Trigonal Fr2BiF6 from first principles

The starting structure is a guess, made by putting other elements into another crystal's structure, with its cell estimated from like compounds, by learned potentials and a fit to DFT's volumes.

Method
r2SCAN: meta-GGA DFT (our DFT code), gave the structure
PBEsol: plane-wave DFT (our DFT code), relaxed for itself
PET-MAD-S 1.6: machine-learned potential, relaxed for itself

Computing times, on virtual CPUs of a shared AMD EPYC server
Method | k-points | One run
r2SCAN (our DFT code) | 6×6×6 | 39 s on 1 CPU
r2SCAN (VASP) | 6×6×6 | not given
PBEsol (our DFT code) | 6×6×6 | 34 s on 1 CPU
r2SCAN+SOC (our DFT code) | 6×6×6 | 84 s on 4 CPUs
r2SCAN-L (VASP) | 6×6×6 | not given
HSE06 (our DFT code) | 6×6×6 | 54 s on 8 CPUs
PET-MAD-S 1.6 | n/a | under 1 s on 1 CPU
One run is the wall time to compute the 9-atom cell from scratch, at fixed geometry with those k-points, plus any analysis of its bands, orbitals and charges, which differs between methods.

The density of states is a broadened average over interpolated bands, and can be 20% or more from the value at the Fermi level itself. The k-mesh alone can make changes of about 3% in the density of states, so its trend here is hardly resolved. A review of the runs doubts the density of states, as the average over energy may be far from the value at the Fermi level itself, and can even change the other way.

Properties
Formation energy (eV/atom): r2SCAN gives −2.606, PBEsol gives −2.422, PET-MAD-S 1.6 gives −2.804
Volume per atom (Å³): r2SCAN gives 21.55, PBEsol gives 21.32, PET-MAD-S 1.6 gives 19.79
Bulk modulus (GPa): PBEsol gives 20, PET-MAD-S 1.6 gives 55
Density of states at E_F (states/eV per atom): r2SCAN gives 0.58, PBEsol gives 0.58
Shear modulus (GPa): PBEsol gives 9, PET-MAD-S 1.6 gives 23
Debye temperature from elasticity (K): PBEsol gives 139, PET-MAD-S 1.6 gives 221
Highest phonon at Γ (cm⁻¹): PBEsol gives 452, PET-MAD-S 1.6 gives 432

It has no band gap in r2SCAN, and the states at the Fermi level are mainly F p and Bi s. It has none in HSE06 either.

Stability
At 0 K, PBEsol finds no imaginary vibration at the zone centre.

Structure
data_Fr2BiF6
_symmetry_space_group_name_H-M 'P-3m1'
_symmetry_Int_Tables_number 164
_cell_length_a 6.626
_cell_length_b 6.626
_cell_length_c 5.1
_cell_angle_alpha 90
_cell_angle_beta 90
_cell_angle_gamma 120
loop_
_atom_site_label
_atom_site_fract_x
_atom_site_fract_y
_atom_site_fract_z
F1 0.1571 0.3142 0.2264
Bi1 0 0 0
Fr1 0.6667 0.3333 0.2977